Relaxed point defects in Bi4P2Te3 (P-3m1)

Each is one defect in a periodic cell, named by the atoms that it adds and removes. Nearby atoms may have rearranged, and its site needn't be the most stable one. Unless it was free, the lattice is the bulk crystal's, which may come from another functional.

Bi in place of one Te atom (Bi29P14Te20, charge -1), loosely relaxed in r2SCAN+rVV10:
63
Lattice="8.4797 7.3436 0 -2.1199 11.0155 0 0 0 17.4235" pbc="T T T"
Bi -0.011 2.44 2.119
Bi 2.116 6.095 2.131
Bi 6.339 6.106 2.145
Bi -0.03 9.788 2.128
Bi 4.241 9.8 2.123
Bi 6.35 13.466 2.145
Bi 2.12 13.446 2.152
P 0.016 4.887 3.555
P 4.28 4.917 3.56
P 2.135 8.562 3.555
P 6.366 8.566 3.558
P 0.001 12.22 3.563
P 4.231 12.234 3.562
P 6.371 15.88 3.558
Bi -0.017 7.369 5.35
Bi 4.233 7.343 5.35
Bi 2.128 11.039 5.356
Bi 4.235 14.704 5.364
Bi -0.007 0.12 5.476
Bi 2.014 3.638 5.486
Bi 6.439 10.969 5.487
Te 2.155 6.132 7.154
Te 6.38 6.105 7.168
Te 0.039 9.782 7.155
Te 4.254 9.781 7.164
Te 2.164 13.462 7.161
Te 6.387 13.483 7.16
Bi 0.022 2.45 7.432
Te -0.025 4.914 10.24
Te 4.21 4.897 10.241
Te 6.313 8.564 10.24
Te -0.019 12.234 10.245
Te 4.211 12.242 10.238
Te 6.331 15.92 10.24
Te 2.088 8.571 10.251
Bi 2.127 3.657 12.042
Bi 6.367 11.005 12.039
Bi 4.244 14.676 12.049
Bi 6.36 18.345 12.043
Bi 4.228 7.319 12.054
Bi 0.003 7.351 12.058
Bi 2.146 11.002 12.055
P -0.014 2.459 13.818
P 2.115 6.137 13.823
P 6.354 6.122 13.821
P -0.013 9.794 13.821
P 4.232 9.805 13.823
P 2.115 13.473 13.824
P 6.349 13.467 13.826
Bi 0.013 4.904 15.292
Bi 4.255 4.905 15.294
Bi 2.134 8.577 15.297
Bi 6.372 8.589 15.288
Bi 0.005 12.246 15.296
Bi 4.248 12.255 15.296
Bi 6.368 15.917 15.292
Te 2.121 3.671 17.381
Te 0.003 7.337 17.391
Te 4.246 7.35 17.385
Te -2.105 11.019 17.369
Te 2.115 11.028 17.391
Te 6.369 11.007 17.377
Te 4.241 14.69 17.389
